Relaxed point defects in Cu2ZnGeTe3S (Cm)

Each is one defect in a periodic cell, named by the atoms that it adds and removes. Nearby atoms may have rearranged, and its site needn't be the most stable one. Unless it was free, the lattice is the bulk crystal's, which may come from another functional.

One S vacancy (Cu12Ge6S5Te18Zn6), relaxed in r2SCAN+rVV10:
47
Lattice="-4.0355 -8.263 5.7818 4.0355 -8.263 -5.7818 8.2416 -4.1315 5.7712" pbc="T T T"
Ge 2.521 -8.268 -3.38
Te 1.96 -10.207 -1.568
Te 1.975 -6.32 -1.577
Te 6.039 -10.389 -1.471
Cu 4.14 -14.227 0.005
Cu 3.929 -10.55 -0.022
Cu 8.081 -10.156 0.049
Cu 3.943 -5.997 -0.025
Te 4.158 -8.274 1.13
Te 8.284 -12.403 1.242
Te 0.037 -12.334 1.22
Te 0.06 -4.207 1.22
S 4.093 -12.384 1.278
S -0.029 -8.268 1.291
S 8.152 -8.267 1.299
S 4.092 -4.152 1.263
Zn 6.06 -12.393 2.631
Zn 1.928 -8.261 2.617
Ge 6.409 -16.523 2.709
Ge 2.25 -12.39 2.655
Ge -1.867 -8.266 2.683
Ge 6.29 -8.283 2.677
Zn 10.075 -8.347 2.706
Ge 2.257 -4.146 2.667
Zn 2.55 -16.535 3.014
Te 2.123 -10.324 4.243
Te 2.114 -6.212 4.249
Te 6.086 -6.196 4.247
Te 6.054 -18.615 4.256
Te 6.133 -14.458 4.278
Te 2.015 -14.407 4.309
Te -1.903 -10.342 4.256
Te 6.166 -10.337 4.271
Te -1.925 -6.2 4.273
Cu 8.208 -18.358 5.41
Cu 8.237 -6.459 5.396
Cu 8.185 -14.215 5.746
Cu 8.214 -10.587 5.745
Cu 4.085 -14.691 5.773
Cu 0.119 -10.562 5.786
Cu 4.143 -10.102 5.778
Cu 4.104 -6.393 5.838
Te 4.227 -12.398 6.938
Te 0.257 -8.263 6.923
S 4.195 -8.272 7.082
Zn 2.004 -12.408 8.397
Zn 6.1 -8.188 8.509
